Relaxed surfaces of GdSc15Ba16O40 (Pm)

Miller indices refer to the conventional cell with roughly a = 12.0 Å, b = 8.0 Å, c = 11.9 Å, beta = 90.0°. A slab's termination, or an adsorbate's site, needn't be the most stable one. Unless it was free, the lattice is the bulk crystal's, which may come from another functional.

A (100) slab (16 Ba, 1 Gd, 40 O and 15 Sc atoms, net moment 7 μB), relaxed in r2SCAN with the first 24 atoms held:
72
Lattice="8.0222 0 0 0 11.845 0 0 0 28.5683" pbc="T T F"
O 0 3.116 12.71
O 4.011 3.108 12.732
O 0 0.043 12.87
O 4.011 0.048 12.868
O 0 8.843 13.005
O 4.011 8.845 12.98
O 2.007 4.792 14.016
O 6.016 4.792 14.016
Ba 2.013 1.528 14.247
Ba 6.009 1.528 14.247
Sc 0 10.328 14.281
Sc 4.011 10.323 14.271
Sc 0 4.385 14.426
Sc 4.011 4.396 14.428
Ba 2.006 7.476 14.455
Ba 6.016 7.476 14.455
O 2.007 10.712 14.69
O 6.015 10.712 14.69
O 0 2.873 15.674
O 4.011 2.928 15.731
O 4.011 5.974 15.838
O 0 5.953 15.855
O 0 9.038 15.98
O 4.011 9.031 15.97
O 2.142 5.044 7.831
O 5.88 5.044 7.831
Gd 0 4.455 8.295
Sc 4.011 4.58 8.508
Ba 2.026 7.519 8.749
Ba 5.996 7.519 8.749
O 0 6.133 9.702
O 4.011 6.118 9.797
O 0 3.131 9.893
O 4.011 3.202 9.88
O 0 9.025 9.977
O 4.011 9.002 9.967
O 2.011 1.222 11.129
O 6.011 1.222 11.129
Sc 4.011 1.692 11.327
Ba 2.002 4.408 11.305
Ba 6.02 4.408 11.305
Sc 0 7.631 11.32
Sc 4.011 7.619 11.331
Sc 0 1.665 11.351
Ba 2.008 10.517 11.506
Ba 6.014 10.517 11.506
O 1.999 7.176 11.605
O 6.024 7.176 11.605
O 2.008 1.244 17.097
O 6.014 1.244 17.097
Ba 2.008 4.597 17.204
Ba 6.014 4.597 17.204
Sc 0 1.691 17.363
Sc 4.011 1.697 17.378
Sc 0 7.602 17.36
Sc 4.011 7.603 17.356
Ba 2.007 10.327 17.409
Ba 6.016 10.327 17.409
O 2.006 7.154 17.573
O 6.016 7.154 17.573
O 0 3.074 18.717
O 4.011 3.066 18.748
O 0 9.111 18.812
O 4.011 9.115 18.808
O 0 0.18 18.931
O 4.011 0.181 18.939
Ba 2.004 1.547 19.943
Ba 6.018 1.547 19.943
Sc 0 10.452 20.17
Sc 4.011 10.452 20.172
O 2.005 10.853 20.701
O 6.017 10.853 20.701
